Relaxed surfaces of CsTmCdSe3 (Cmcm)

Miller indices refer to the conventional cell with roughly a = 4.2 Å, b = 15.9 Å, c = 11.0 Å. A slab's termination, or an adsorbate's site, needn't be the most stable one. Unless it was free, the lattice is the bulk crystal's, which may come from another functional.

A (010) slab (4 Cd, 4 Cs, 12 Se and 4 Tm atoms), relaxed in r2SCAN+rVV10:
24
Lattice="4.1964 0 0 0 10.967 0 0 0 32.0083" pbc="T T F"
Cs 0 8.225 8.578
Se 0 0.341 10.155
Se 0 5.143 10.155
Cd 0 2.742 11.065
Se 2.098 8.225 11.23
Tm 2.098 0.026 12.059
Tm 2.098 5.457 12.059
Se 2.098 2.742 12.813
Cd 0 8.225 12.883
Se 0 5.907 13.98
Se 0 10.543 13.98
Cs 0 2.742 15.795
Cs 2.098 8.225 16.213
Se 2.098 0.424 18.028
Se 2.098 5.06 18.028
Cd 2.098 2.742 19.125
Se 0 8.225 19.195
Tm 0 5.51 19.949
Tm 0 10.941 19.949
Se 0 2.742 20.778
Cd 2.098 8.225 20.944
Se 2.098 5.824 21.853
Se 2.098 10.627 21.853
Cs 2.098 2.742 23.43

A (150) slab (10 Cd, 10 Cs, 30 Se and 10 Tm atoms), relaxed in r2SCAN+rVV10:
60
Lattice="10.967 0 0 0 13.146 0 0 0 27.9811" pbc="T T F"
Cs 8.225 2.35 8.245
Se 2.742 10.563 8.207
Cd 2.742 7.961 8.565
Se 5.886 12.761 8.757
Se 10.565 12.761 8.757
Se 0.405 7.254 9.137
Se 5.078 7.254 9.137
Tm 0.001 9.986 9.265
Tm 5.482 9.986 9.265
Se 8.225 9.415 9.368
Cs 2.742 4.213 9.629
Cd 8.225 12.02 9.58
Se 2.742 0.803 10.717
Cs 8.225 6.083 10.662
Cd 2.742 11.319 10.727
Se 5.953 3.062 11.199
Se 10.497 3.062 11.199
Tm -0.001 0.255 11.476
Tm 5.485 0.255 11.476
Se 0.501 10.585 11.874
Se 4.983 10.585 11.874
Cd 8.225 2.321 12.201
Se 8.225 12.822 12.178
Cs 2.742 7.578 12.273
Cs 8.225 9.362 13.128
Se 2.742 4.144 13.236
Cd 2.742 1.479 13.269
Se 5.935 6.395 13.723
Se 10.516 6.395 13.723
Tm 0 3.599 13.991
Tm 5.484 3.599 13.991
Se 0.451 0.802 14.258
Se 5.032 0.802 14.258
Se 8.225 3.053 14.745
Cd 8.225 5.718 14.712
Cs 2.742 10.981 14.853
Cs 8.225 12.765 15.708
Cd 2.742 4.876 15.78
Se 2.742 7.521 15.803
Se 5.984 9.758 16.107
Se 10.466 9.758 16.107
Tm 0.001 6.942 16.505
Tm 5.482 6.942 16.505
Se 0.47 4.136 16.782
Se 5.014 4.136 16.782
Cs 2.742 1.114 17.319
Se 8.225 6.394 17.264
Cd 8.225 9.024 17.254
Cs 8.225 2.984 18.353
Cd 2.742 8.323 18.401
Se 2.742 10.928 18.613
Tm 5.485 10.357 18.716
Tm 10.966 10.357 18.716
Se 5.889 13.089 18.844
Se 10.562 13.089 18.844
Se 0.402 7.582 19.224
Se 5.081 7.582 19.224
Cd 8.225 12.382 19.416
Cs 2.742 4.847 19.736
Se 8.225 9.78 19.774

A (130) slab (8 Cd, 8 Cs, 24 Se and 8 Tm atoms), relaxed in r2SCAN+rVV10 with the first 22 atoms held:
48
Lattice="10.1182 0 0 0 10.967 0 0 0 28.656" pbc="T T F"
Cs 8.082 2.742 11.931
Se 1.557 2.742 12.106
Se 5.074 0.452 12.221
Se 5.074 5.031 12.221
Tm 2.286 0 12.685
Tm 2.286 5.484 12.685
Se 9.616 5.936 13.15
Se 9.616 10.515 13.15
Se 3.015 8.225 13.264
Cs 6.608 8.225 13.44
Cd 0.436 8.225 13.895
Cd 1.526 2.742 14.761
Cs 5.472 2.742 15.216
Se 9.065 2.742 15.392
Se 2.464 0.452 15.506
Se 2.464 5.031 15.506
Tm 9.794 0 15.971
Tm 9.794 5.484 15.971
Se 7.006 5.936 16.435
Se 7.006 10.515 16.435
Se 0.405 8.225 16.55
Cs 3.998 8.225 16.725
Cd 6.779 2.742 8.394
Cs 0.549 2.742 8.6
Se 4.143 2.742 8.722
Se 7.55 0.403 8.793
Se 7.55 5.081 8.793
Tm 4.949 5.516 9.574
Se 5.516 8.225 9.623
Tm 4.949 10.934 9.574
Cs 9.207 8.225 9.809
Se 2.134 5.887 9.875
Se 2.134 10.564 9.875
Cd 3.036 8.225 10.537
Cd 4.101 2.742 11.376
Cd 7.98 8.225 17.28
Cd 9.044 2.742 18.119
Se 9.946 0.403 18.781
Cs 2.873 2.742 18.847
Se 9.946 5.08 18.781
Se 6.565 2.742 19.033
Tm 7.131 0.033 19.082
Tm 7.131 5.451 19.082
Se 4.53 5.886 19.863
Se 7.937 8.225 19.934
Se 4.53 10.565 19.863
Cs 1.413 8.225 20.056
Cd 5.301 8.225 20.262

A (011) slab (6 Cd, 6 Cs, 18 Se and 6 Tm atoms), relaxed in r2SCAN+rVV10:
36
Lattice="4.1964 0 0 0 19.2691 0 0 0 30.6985" pbc="T T F"
Cd 0 1.24 8.371
Se 2.098 2.576 8.948
Se 0 18.189 9.428
Se 2.098 8.175 10.129
Tm 2.098 0.244 10.827
Cs 0 4.972 10.773
Tm 0 9.979 11.038
Cs 0 14.656 11.007
Se 2.098 11.754 11.23
Se 0 1.572 12.282
Se 2.098 17.185 12.566
Cd 2.098 7.785 12.666
Cd 0 18.542 13.461
Se 0 9.127 13.681
Se 2.098 5.507 13.884
Se 0 14.603 14.665
Cs 2.098 11.567 15.23
Tm 0 6.785 15.349
Tm 2.098 16.42 15.349
Cs 2.098 2.003 15.469
Se 0 18.237 16.034
Se 2.098 8.064 16.815
Se 0 4.444 17.018
Cd 0 14.297 17.237
Cd 2.098 5.786 18.033
Se 2.098 15.655 18.133
Se 0 11.999 18.416
Se 2.098 1.817 19.469
Tm 0 3.591 19.66
Cs 0 18.184 19.691
Cs 0 8.599 19.926
Tm 2.098 13.327 19.872
Se 2.098 5.395 20.57
Se 0 14.651 21.271
Se 2.098 10.994 21.75
Cd 0 12.33 22.327

A (010) slab (8 Cd, 8 Cs, 24 Se and 8 Tm atoms), relaxed in r2SCAN+rVV10:
48
Lattice="8.3928 0 0 0 10.967 0 0 0 32.4391" pbc="T T F"
Cs 0.043 2.742 8.504
Cs 6.25 8.225 8.74
Se 2.09 0.426 10.37
Se 6.306 0.438 10.353
Se 6.306 5.045 10.353
Se 2.09 5.058 10.37
Se 0.037 8.225 11.346
Se 4.148 8.225 11.362
Cd 2.169 2.742 11.506
Cd 6.236 2.742 11.54
Tm 0.015 5.486 12.273
Tm 4.179 5.492 12.26
Tm 0.015 10.964 12.273
Tm 4.179 10.959 12.26
Cd 6.298 8.225 12.938
Cd 2.084 8.225 13.021
Se 0.002 2.742 13.124
Se 4.198 2.742 13.201
Se 6.289 5.933 14.145
Se 6.289 10.517 14.145
Se 2.102 5.921 14.178
Se 2.102 10.529 14.178
Cs 2.075 2.742 16.1
Cs 6.322 2.742 16.088
Cs 4.22 8.225 16.339
Cs 8.365 8.225 16.351
Se 0.006 0.45 18.295
Se 4.193 0.438 18.261
Se 0.006 5.034 18.295
Se 4.193 5.046 18.261
Se 2.097 8.225 19.238
Se 6.292 8.225 19.316
Cd 4.211 2.742 19.418
Cd 8.389 2.742 19.501
Tm 2.116 0.009 20.179
Tm 6.279 0.003 20.166
Tm 2.116 5.475 20.179
Tm 6.279 5.481 20.166
Cd 0.059 8.225 20.899
Cd 4.125 8.225 20.933
Se 2.147 2.742 21.077
Se 6.257 2.742 21.093
Se 4.205 5.909 22.069
Se 8.382 5.922 22.086
Se 4.205 10.541 22.069
Se 8.382 10.529 22.086
Cs 0.045 2.742 23.699
Cs 6.252 8.225 23.935
